Relaxed structures: amorphous Hf62Ta22Si16 oxide

A learned potential made each cell by melting and quenching, and DFT then relaxed it at 0 K.

A cell of the glass, with its volume free (Hf20O70Si5Ta8), relaxed in r2SCAN+rVV10:
103
Lattice="10.8084 0 0 0 10.8084 0 0 0 10.8084" pbc="T T T"
O 4.754 2.529 0.116
O 9.322 7.836 0.075
O 1.453 7.033 0.352
Hf 0.373 8.649 0.515
O 8.496 3.395 0.729
O 0.461 0.004 0.778
O 7.521 1.014 0.851
Hf 3.485 9.906 1.013
O 6.912 7.093 1.146
O 5.188 0.183 1.234
O 4.402 8.208 1.376
Hf 5.008 3.987 1.621
O 0.715 2.531 1.737
Hf 10.101 3.885 1.741
O 4.203 5.889 1.856
Si 0.954 0.983 1.973
Ta 8.45 7.735 1.976
O 9.78 5.995 2.121
O 7.57 9.477 2.206
O 2.587 0.695 2.292
O 10.298 8.576 2.353
O 2.146 8.846 2.406
Ta 6.639 0.238 2.532
O 6.604 4.492 2.692
O 5.647 2.217 2.817
O 3.337 3.497 2.772
Ta 3.382 7.281 2.92
O 1.636 6.193 3.022
O 0.072 0.39 3.197
O 9.091 2.601 3.185
Si 0.035 6.104 3.345
Hf 3.766 1.687 3.701
O 0.079 4.478 3.707
O 8.056 7.228 3.702
O 5.058 10.731 3.694
Ta 7.364 3.213 3.856
O 7.65 0.897 3.996
O 4.468 8.238 4.085
Hf 0.547 9.236 4.067
Hf 2.15 4.3 4.275
O 3.533 5.88 4.575
O 10.496 7.102 4.577
Hf 9.582 0.873 4.736
O 1.938 2.315 4.656
O 8.294 4.59 4.724
O 9.412 9.597 4.723
O 1.97 8.252 5.064
O 6.793 8.911 5.216
O 6.436 2.663 5.424
O 4.005 3.569 5.383
Ta 5.125 9.572 5.352
Hf 8.592 7.934 5.528
O 0.673 10.753 5.476
O 3.798 0.785 5.643
O 9.967 2.501 5.887
O 0.935 5.132 5.924
Hf 9.713 4.507 6.089
Ta 4.398 5.309 6.279
O 5.985 6.261 6.421
Hf 1.772 1.233 6.5
Hf 1.263 7.101 6.49
O 6.065 0.085 6.703
Hf 5.015 2.162 6.712
O 4.313 8.792 6.843
O 8.581 0.536 6.854
O 8.645 6.251 6.865
O 10.363 8.057 6.897
O 8.084 3.741 7.285
O 3.014 5.894 7.358
O 8.003 8.814 7.429
Si 7.422 10.353 7.496
O 2.954 2.628 7.573
O 5.299 4.124 7.634
O 0.284 1.377 7.872
Hf 9.175 2.154 7.978
Hf 7.057 5.362 7.955
O 2.292 10.702 7.977
O 10.364 3.895 8.164
O 1.905 7.922 8.207
O 4.899 1.582 8.636
Hf 3.417 9.15 8.572
Hf 9.354 7.767 8.701
O 0.179 6.283 8.764
O 7.202 10.506 9.078
O 6.504 6.985 9.205
O 7.474 2.256 9.394
Si 10.152 4.974 9.358
O 8.664 5.634 9.35
O 10.516 9.34 9.371
Hf 0.78 0.281 9.477
Ta 3.42 2.742 9.467
Hf 2.177 6.298 9.519
O 3.893 7.339 9.714
O 2.896 4.471 9.896
O 9.756 1.509 9.978
O 4.586 10.023 9.97
Hf 5.902 0.77 10.16
O 2.18 1.621 10.201
O 2.136 9.558 10.361
Si 8.397 2.04 10.719
O 10.797 4.524 10.739
O 5.601 4.963 10.686
Ta 5.472 6.792 10.765

A cell of the glass, with its volume free (Hf20O67Si6Ta6), relaxed in r2SCAN+rVV10:
99
Lattice="10.7623 0 0 0 10.7623 0 0 0 10.7623" pbc="T T T"
Hf 9.594 1.441 0.177
O 3.293 1.441 0.294
Hf 5.048 8.288 0.285
Hf 8.191 6.617 0.465
O 3.233 9.104 0.519
O 9.905 5.356 0.796
O 0.828 1.035 0.881
Hf 2.573 5.904 0.926
O 6.882 7.951 0.904
O 6.828 5.142 1.098
Hf 1.982 2.807 1.192
Si 10.484 9.303 1.269
O 4.462 6.452 1.356
Hf 5.159 1.289 1.514
O 5.437 9.973 1.549
O 9.557 8.02 1.594
O 9.599 10.627 1.553
O 4.523 3.367 1.813
O 7.011 1.858 1.878
O 1.454 4.602 2.019
O 1.509 7.073 2.219
Ta 5.472 4.904 2.32
O 9.596 2.254 2.425
O 0.952 9.656 2.381
Hf 10.614 5.953 2.698
O 8.538 6.228 2.79
O 2.024 1.827 2.911
Hf 0.242 0.836 3.106
O 7.68 9.821 3.341
Ta 7.907 2.609 3.412
O 4.958 0.716 3.487
O 6.739 4.045 3.507
Ta 8.361 8.009 3.512
Ta 5.661 9.469 3.471
O 6.455 7.672 3.64
Hf 2.035 8.378 3.643
O 3.937 8.68 3.552
O 10.39 7.753 3.941
O 4.508 5.399 3.989
O 10.744 5.12 4.446
O 9.938 10.499 4.516
O 7.251 1.444 4.794
O 0.468 2.112 4.809
O 8.932 3.415 4.842
O 1.692 7.096 5.238
O 1.575 9.626 5.168
O 5.973 10.021 5.298
O 4.431 3.056 5.39
O 2.438 4.447 5.365
Si 4.099 4.676 5.366
O 8.501 8.361 5.44
Hf 5.225 1.185 5.519
Hf 8.157 10.441 5.557
O 3.28 0.729 5.742
Si 10.074 2.802 5.744
Hf 10.661 8.636 5.827
Hf 2.196 2.427 6.012
Ta 0.901 5.563 6.043
O 9.421 1.624 6.686
O 0.302 3.707 6.673
O 4.442 5.357 6.776
O 10.221 6.792 6.869
Hf 2.598 9.972 6.998
O 1.155 0.892 7.053
O 9.812 9.994 7.073
O 4.108 8.724 7.177
O 7.838 4.751 7.276
O 6.551 7.527 7.434
O 7.391 10.237 7.384
Si 10.408 0.656 7.611
O 5.1 1.034 7.622
O 1.163 8.673 7.643
O 2.869 3.096 7.83
O 1.835 5.849 7.754
Hf 8.227 6.597 7.833
Si 5.234 8.096 8.137
O 7.389 2.023 8.279
Hf 3.556 5.14 8.59
O 2.851 0.124 8.851
Ta 6.815 0.358 8.904
Hf 7.145 3.879 8.871
Hf 0.433 7.204 8.91
O 5.132 3.757 9.01
O 10.331 5.233 9.017
Hf 4.035 1.943 9.063
O 10.461 0.91 9.183
O 4.569 6.973 9.204
O 5.647 9.25 9.296
O 9.246 7.531 9.437
O 7.411 5.83 9.53
O 8.132 0.259 10.196
O 5.597 1.248 10.249
O 8.724 3.35 10.212
O 1.881 6.805 10.153
Si 10.081 4.317 10.291
O 2.93 4.288 10.47
O 0.447 9.16 10.578
Hf 2.05 10.462 10.613
O 0.344 3.155 10.714

A cell of the glass, with its volume free (Hf20O68Si4Ta8), relaxed in r2SCAN+rVV10:
100
Lattice="10.8577 0 0 0 10.8577 0 0 0 10.8577" pbc="T T T"
O 4.097 6.424 0.288
O 6.158 2.036 0.415
O 0.786 4.442 0.414
O 1.095 7.653 0.418
Hf 2.739 4.907 0.567
Hf 2.172 0.293 0.704
Hf 4.684 8.382 0.68
Si 9.384 10.834 0.736
O 9.717 9.278 0.771
Hf 9.722 4.881 0.858
O 7.694 5.244 1.059
O 9.496 6.913 1.11
O 8.888 3.097 1.323
Si 10.691 8.072 1.303
Hf 6.158 4.037 1.475
Hf 5.975 0.278 1.576
O 10.362 0.83 1.714
O 8.057 0.266 1.763
Hf 7.487 7.172 1.772
O 4.012 10.593 1.837
O 2.129 1.897 1.987
O 4.202 4.272 1.95
O 1.554 9.847 2.035
O 6.16 8.946 2.104
O 2.104 5.632 2.505
O 3.777 7.827 2.512
Ta 9.006 1.87 2.666
O 6.007 5.949 2.679
O 6.733 2.594 2.815
O 10.397 4.92 2.803
O 10.786 8.065 2.948
Hf 4.076 5.984 3.212
Hf 3.009 9.564 3.343
Si 0.901 5.204 3.531
O 7.904 7.872 3.548
O 5.963 0.229 3.674
O 10.562 2.294 3.718
Hf 2.014 2.122 3.902
O 4.067 2.407 4.238
Hf 6.435 8.977 4.267
O 2.641 0.318 4.468
O 8.268 1.717 4.51
Ta 5.862 2.089 4.549
O 1.59 4.101 4.545
Si 0.278 7.98 4.504
O 0.76 6.395 4.703
O 1.564 8.923 4.857
O 4.342 9.021 4.93
O 3.6 6.096 5.118
O 5.983 3.952 5.261
O 6.033 7.303 5.542
O 7.627 9.858 5.59
O 0.808 1.427 5.745
Ta 9.833 2.003 5.654
O 10.06 8.255 5.657
O 8.137 5.527 5.937
O 6.231 1.273 6.206
Ta 6.341 5.542 6.241
Hf 1.942 5.484 6.338
Hf 1.916 10.561 6.305
O 9.743 3.62 6.382
Hf 4.241 7.935 6.708
O 3.126 1.104 7.112
O 8.959 1.077 7.084
Ta 7.202 10.743 7.169
O 2.402 7.158 7.26
O 0.221 10.286 7.346
O 5.688 9.506 7.409
O 2.437 3.962 7.499
O 0.248 5.394 7.499
O 4.809 6.09 7.483
Ta 9.813 8.501 7.556
O 3.004 9.48 7.69
Hf 8.973 4.981 7.762
O 8.906 6.998 8.01
O 4.913 3.003 8.201
O 6.951 5.403 8.161
O 8.566 9.75 8.243
Ta 3.139 2.408 8.449
O 0.748 2.33 8.666
O 7.931 3.114 8.659
O 6.217 0.747 8.766
Hf 10.435 0.719 8.807
O 0.302 8.188 8.772
Hf 4.522 10.203 9.029
O 4.456 7.984 9.106
Hf 0.877 4.336 9.161
Ta 6.362 2.588 9.381
Hf 2.115 7.856 9.412
Hf 5.521 6.191 9.451
O 2.193 5.86 9.594
O 9.773 4.724 9.651
O 3.475 0.966 9.79
O 2.771 3.427 10.09
O 0.747 0.023 10.201
O 8.994 0.676 10.208
O 5.71 4.315 10.328
O 3.096 9.364 10.543
O 5.65 10.053 10.723
O 6.44 7.404 10.809

A cell of the glass, with its volume free (Hf20O67Si6Ta6), relaxed in r2SCAN+rVV10:
99
Lattice="10.5622 0 0 0 10.5622 0 0 0 10.5622" pbc="T T T"
O 5.544 2.989 0.185
Hf 6.272 6.883 0.312
O 0.974 8.487 0.381
Ta 9.908 1.505 0.643
O 8.145 2.394 0.573
O 2.338 5.137 0.73
Hf 2.548 7.132 0.794
O 4.397 7.936 0.77
O 1.149 0.46 0.931
O 9.512 4.726 0.963
O 8.254 6.95 1.1
Hf 4.793 9.876 1.138
O 8.995 10.505 1.07
Hf 4.22 4.3 1.167
O 3.842 1.143 1.353
O 6.591 8.864 1.376
Hf 9.916 7.934 1.52
O 6.343 4.964 1.581
Hf 0.834 4.313 1.871
Hf 6.479 2.573 1.956
O 0.708 6.587 2.049
O 2.509 3.093 2.136
O 6.152 0.65 2.335
O 4.03 6.08 2.322
Ta 2.355 1.093 2.358
O 10.553 2.251 2.381
Hf 8.045 5.356 2.612
O 3.108 9.68 2.574
Hf 7.685 9.989 2.646
O 4.889 3.345 2.859
O 9.662 9.179 3.011
O 7.735 3.386 3.282
O 6.526 6.679 3.44
O 9.974 4.537 3.482
Si 4.895 6.659 3.591
O 9.117 6.828 3.587
O 1.847 4.967 3.674
O 8.675 0.851 3.918
O 4.429 8.173 4.024
O 3.158 1.602 4.08
Si 2.859 9.055 4.134
O 1.433 10.336 4.197
Hf 9.386 2.75 4.296
Hf 3.347 3.745 4.255
O 1.857 7.8 4.335
Hf 0.483 6.323 4.351
O 7.092 9.145 4.364
O 4.504 5.531 4.729
Hf 10.068 10.157 4.778
Hf 7.865 7.415 5.18
O 0.105 1.535 5.434
O 7.576 5.361 5.433
O 3.499 9.875 5.424
O 9.799 8.272 5.555
O 6.008 0.873 5.66
O 2.25 3.175 5.726
Hf 2.132 1.206 5.827
O 5.136 3.453 5.758
Hf 5.527 9.424 5.774
O 10.521 5.506 6.048
O 5.947 7.302 6.069
O 8.874 3.092 6.247
Ta 5.751 5.34 6.347
Si 5.29 2.022 6.507
O 3.792 1.496 6.904
O 7.503 9.265 6.923
O 9.841 10.36 6.894
Hf 8.996 5.006 7.163
O 8.435 6.952 7.167
O 4.316 5.749 7.52
Hf 9.642 1.71 7.585
O 6.8 4.385 7.64
Ta 9.454 8.534 7.643
O 5.047 9.87 7.71
O 0.89 2.528 7.896
O 2.187 0.077 7.96
O 5.568 2.093 8.14
O 0.645 8.586 8.353
O 7.909 1.234 8.578
Ta 4 0.668 8.746
O 2.435 4.489 8.761
Hf 6.905 9.762 8.787
O 9.066 3.561 8.891
Si 3.485 5.716 8.902
O 9.865 5.899 8.977
Si 1.722 3.102 9.164
Hf 6.989 3.036 9.282
O 6.361 7.908 9.282
O 8.75 9.041 9.293
O 10.442 0.721 9.441
O 2.683 7.025 9.386
O 2.996 2.13 9.525
Ta 1.302 9.927 9.557
O 7.449 5.105 9.934
O 5.537 0.223 10.016
Si 9.064 4.934 9.964
O 4.655 5.516 10.084
O 3.181 9.934 10.088
O 0.721 3.096 10.499

A cell of the glass, with its volume free (Hf20O70Si5Ta8), relaxed in r2SCAN+rVV10:
103
Lattice="11.0898 0 0 0 11.0898 0 0 0 11.0898" pbc="T T T"
Hf 9.014 6.786 0.163
Hf 6.44 9.438 0.189
O 2.973 3.857 0.283
O 2.255 9.127 0.318
O 7.507 0.112 0.49
Ta 0.976 1.204 0.547
O 10.235 8.402 0.455
Hf 1.306 4.919 0.673
O 7.921 5.034 0.726
O 2.418 6.615 0.709
O 5.51 2.921 0.848
O 4.677 8.008 0.781
O 2.8 0.922 0.871
O 10.56 5.712 1.08
Si 4.142 3.696 1.351
O 0.551 2.779 1.601
Ta 7.06 3.72 1.648
O 4.862 5.192 1.555
O 8.179 2.26 1.862
Si 4.91 6.773 1.93
Ta 2.576 8.404 2.096
O 0.524 11.077 2.117
O 7.334 9.378 2.239
O 5.666 0.479 2.399
O 8.878 7.174 2.401
Hf 7.635 0.393 2.506
O 6.343 6.944 2.59
Hf 3.82 0.841 2.698
O 3.633 2.899 2.661
O 1.251 5.045 2.753
O 3.151 9.988 2.821
Hf 10.705 6.4 2.988
O 3.755 7.19 2.985
Si 7.564 7.922 2.963
O 1.004 7.955 3.03
O 6.656 3.966 3.448
Hf 0.533 3.339 3.57
Si 0.133 0.084 3.666
O 9.581 0.451 3.78
O 10.205 4.765 4.078
O 1.196 1.281 4.175
O 7.173 0.951 4.485
O 7.532 8.094 4.559
O 10.157 7.388 4.743
O 0.307 9.981 4.72
O 3.981 0.993 4.761
O 1.902 3.583 5.004
O 4.47 5.113 5.037
O 10.309 2.575 5.086
O 1.653 6.377 5.159
Ta 0.737 8.185 5.304
Hf 6.245 4.262 5.358
O 7.845 5.446 5.439
O 2.609 8.895 5.411
Ta 8.87 1.306 5.559
Hf 2.376 1.625 5.919
Ta 2.797 5.081 5.87
Hf 5.693 0.594 5.989
Hf 9.625 4.356 5.999
Ta 8.268 7.29 6.138
O 5.368 9.694 6.094
O 8.133 2.994 6.205
O 5.609 2.601 6.264
O 9.004 8.88 6.68
O 7.551 0.295 6.751
Ta 3.774 9.13 6.804
O 9.974 0.518 6.868
O 3.203 3.235 6.938
O 9.654 6.184 6.94
O 4.261 7.233 6.897
O 3.234 0.041 7.103
O 0.562 7.944 7.082
O 0.025 4.233 7.425
O 6.829 7.198 7.429
O 1.111 1.749 7.492
O 5.585 4.917 7.458
O 2.337 5.413 7.704
Si 5.4 6.501 7.857
Hf 8.605 10.21 8.036
O 5.42 0.909 8.167
Hf 5.068 2.997 8.214
Hf 0.189 6.267 8.308
Hf 1.682 3.476 8.547
Hf 10.886 0.838 8.828
O 3.674 9.205 8.801
O 10.478 9.893 8.753
O 8.804 0.983 9.113
O 3.421 2.314 9.227
Hf 3.6 0.24 9.284
O 4.782 6.622 9.346
O 7.139 9.937 9.339
O 1.36 7.663 9.45
O 6.524 2.879 9.503
O 9.768 6.62 9.466
O 1.63 11.082 9.676
Hf 6.906 0.963 9.823
O 0.971 4.965 9.784
O 0.619 2.366 10.019
Hf 3.218 7.62 10.163
Hf 0.383 9.265 10.397
O 5.087 10.911 10.561
O 10.667 0.135 10.912
O 7.324 7.774 10.975

A cell of the glass, with its volume free (Hf20O65Si5Ta6), relaxed in r2SCAN+rVV10:
96
Lattice="10.7593 0 0 0 10.7593 0 0 0 10.7593" pbc="T T T"
Hf 6.76 10.565 0.076
Hf 8.44 3.16 0.501
O 1.211 6.195 0.491
O 5.45 9.008 0.523
Hf 10.027 9.919 0.487
O 4.71 6.232 0.626
O 7.183 4.522 0.931
Si 0.113 5.099 1.052
O 7.982 9.357 1.14
O 3.085 0.054 1.275
O 4.672 2.626 1.297
Hf 5.308 4.585 1.505
Hf 8.389 7.311 1.522
Hf 3.029 6.933 1.644
O 10.729 0.495 1.738
O 0.928 3.912 1.745
O 9.683 5.83 1.814
O 6.004 0.358 1.892
O 10.161 8.439 1.938
O 8.966 2.74 2.294
O 3.201 5.028 2.499
Hf 4.165 1.049 2.621
Hf 5.911 9.144 2.624
O 7.034 7.41 2.946
O 4.402 7.705 2.938
O 2.4 2.025 3.189
O 1.898 7.578 3.166
Ta 1.856 3.956 3.433
O 5.711 4.76 3.359
Hf 0.777 0.796 3.453
O 4.445 10.129 3.66
Hf 0.18 8.4 3.828
Si 9.218 3.009 3.882
O 1.744 9.892 3.874
O 7.431 9.726 3.955
O 0.085 2.648 4.138
O 0.738 5.232 4.117
O 9.299 7.263 4.315
O 8.894 4.49 4.374
O 4.896 1.923 4.453
Hf 3.34 8.679 4.538
O 10.1 10.289 4.459
O 8.373 1.816 4.606
Hf 4.78 5.314 4.94
O 3.031 3.993 5.069
Hf 7.44 7.687 5.124
Ta 8.38 10.756 5.238
Hf 10.049 5.656 5.527
O 5.399 8.65 5.483
O 3.275 6.775 5.623
O 6.278 6.263 5.715
O 0.701 7.458 5.655
O 5.706 3.935 6.104
O 6.662 0.562 6.18
Ta 5.361 1.993 6.211
O 1.973 1.377 6.262
O 2.686 9.486 6.273
O 7.891 9.231 6.394
Si 1.897 6.757 6.538
O 1.313 5.228 6.707
O 9.749 4.051 6.814
O 8.75 6.806 6.805
Hf 2.235 3.268 6.86
O 4.37 0.447 6.961
O 9.221 0.694 7.023
Si 2.721 0.129 7.05
Hf 5.818 9.555 7.207
O 4.023 2.988 7.511
O 6.74 2.447 7.837
O 1.95 7.402 8.019
Hf 5.895 4.431 8.133
O 6.774 7.923 8.29
Ta 8.124 1.21 8.381
O 4.833 6.004 8.493
O 2.33 0.144 8.601
O 1.152 3.327 8.587
Ta 10.26 4.135 8.572
O 7.745 5.127 8.704
Ta 8.382 6.954 8.723
O 10.364 6.052 8.819
O 4.522 9.084 8.766
O 6.876 10.556 8.75
O 9.053 2.712 9.202
Hf 0.953 7.546 9.686
Hf 5.272 7.462 9.783
O 9.634 8.136 9.829
O 5.12 3.69 9.88
O 4.738 0.791 10.07
O 8.801 0.4 10.174
Hf 3.172 10.04 10.197
O 1.014 9.477 10.339
Si 5.22 2.235 10.537
O 7.35 7.005 10.539
O 6.861 1.939 10.648
O 10.057 4.293 10.647
O 2.981 7.957 10.598
